Relaxed crystal structures

Ba3BeS4 (I-43m), relaxed in r2SCAN:
{"group": "I-43m", "cell": {"a": 7.469}, "sites": [["Ba", "6b", 0, 0.5, 0.5], ["Be", "2a", 0, 0, 0], ["S", "8c", 0.1729, 0.1729, 0.1729]]}

Na3TaS4 (I-43m), relaxed in r2SCAN:
{"group": "I-43m", "cell": {"a": 7.157}, "sites": [["Na", "6b", 0, 0.5, 0.5], ["Ta", "2a", 0, 0, 0], ["S", "8c", 0.1841, 0.1841, 0.1841]]}
